Relaxed structures: RuAl(110) on ZrO2(001) (tetragonal zirconia structure)

The metal film is strained to fit the substrate, and the learned potential PET-MAD placed it. DFT then relaxed the substrate's upper half and the film's two nearest planes, with the rest of the film rigid.

The substrate's slab alone (48 O and 24 Zr atoms), relaxed in r2SCAN+rVV10:
72
Lattice="3.5935 3.5935 0 -10.7805 10.7805 0 0 0 28.784" pbc="T T F"
O -1.832 3.592 5.5
O 1.761 3.592 5.5
O -5.426 7.185 5.5
O -1.832 7.185 5.5
O -9.019 10.779 5.5
O -5.426 10.779 5.5
Zr -0.037 3.592 6.444
Zr 3.556 3.592 6.444
Zr -3.631 7.185 6.444
Zr -0.037 7.185 6.444
Zr -7.224 10.779 6.444
Zr -3.631 10.779 6.444
O -0.031 1.795 7.387
O -3.624 5.389 7.387
O -0.031 5.389 7.387
O -7.218 8.982 7.387
O -3.624 8.982 7.387
O -7.218 12.576 7.387
O -1.819 3.592 8.101
O 1.775 3.592 8.101
O -5.412 7.186 8.101
O -1.819 7.186 8.101
O -9.005 10.779 8.101
O -5.412 10.779 8.101
Zr -1.796 1.796 9.085
Zr 1.798 1.796 9.085
Zr -5.389 5.389 9.085
Zr -1.796 5.389 9.085
Zr -8.983 8.983 9.085
Zr -5.389 8.983 9.085
O 0 1.797 10.118
O -3.594 5.39 10.118
O 0 5.39 10.118
O -7.187 8.984 10.118
O -3.594 8.984 10.118
O -7.187 12.577 10.118
O -1.798 3.593 10.73
O 1.796 3.593 10.73
O -5.391 7.187 10.73
O -1.798 7.187 10.73
O -8.985 10.78 10.73
O -5.391 10.78 10.73
Zr -0.001 3.588 11.728
Zr -3.595 7.181 11.728
Zr -0.001 7.181 11.728
Zr -7.188 10.775 11.728
Zr -3.595 10.775 11.728
Zr -7.188 14.368 11.728
O -0.005 1.791 12.699
O -3.599 5.385 12.699
O -0.005 5.385 12.699
O -7.192 8.978 12.699
O -3.599 8.978 12.699
O -7.192 12.572 12.699
O -1.808 3.587 13.439
O 1.786 3.587 13.439
O -5.401 7.181 13.439
O -1.808 7.181 13.439
O -8.995 10.774 13.439
O -5.401 10.774 13.439
Zr 1.777 1.79 14.374
Zr -1.816 5.384 14.374
Zr 1.777 5.384 14.374
Zr -5.41 8.977 14.374
Zr -1.816 8.977 14.374
Zr -5.41 12.571 14.374
O -0.018 1.79 15.314
O -3.611 5.384 15.314
O -0.018 5.384 15.314
O -7.205 8.977 15.314
O -3.611 8.977 15.314
O -7.205 12.571 15.314

The strained film alone (24 Al and 24 Ru atoms), relaxed in r2SCAN+rVV10:
48
Lattice="3.5935 3.5935 0 -10.7805 10.7805 0 0 0 28.784" pbc="T T F"
Ru 0.13 0.324 17.328
Al 1.927 2.121 17.348
Al -1.068 2.72 17.348
Ru 0.729 4.516 17.328
Ru -2.266 5.115 17.328
Ru -5.26 5.714 17.328
Al -0.469 6.912 17.348
Al -3.464 7.511 17.348
Al -6.458 8.11 17.348
Ru -4.661 9.907 17.328
Ru -7.656 10.506 17.328
Al -5.859 12.303 17.348
Ru 0.429 2.419 19.403
Ru -2.566 3.018 19.403
Al 2.226 4.216 19.395
Al -0.769 4.815 19.395
Al -3.763 5.414 19.395
Ru -1.967 7.21 19.403
Ru -4.961 7.809 19.403
Ru -7.956 8.408 19.403
Al -3.165 9.606 19.395
Al -6.159 10.205 19.395
Al -9.154 10.804 19.395
Ru -7.357 12.601 19.403
Ru 0.129 0.323 21.461
Al 1.926 2.12 21.46
Al -1.068 2.719 21.46
Ru 0.728 4.516 21.461
Ru -2.266 5.115 21.461
Ru -5.261 5.714 21.461
Al -0.469 6.911 21.46
Al -3.464 7.51 21.46
Al -6.459 8.109 21.46
Ru -4.662 9.906 21.461
Ru -7.656 10.505 21.461
Al -5.86 12.302 21.46
Ru 0.429 2.419 23.566
Ru -2.566 3.018 23.566
Al 2.226 4.216 23.566
Al -0.769 4.815 23.566
Al -3.764 5.414 23.566
Ru -1.967 7.211 23.566
Ru -4.961 7.81 23.566
Ru -7.956 8.409 23.566
Al -3.165 9.606 23.566
Al -6.159 10.205 23.566
Al -9.154 10.804 23.566
Ru -7.357 12.601 23.566
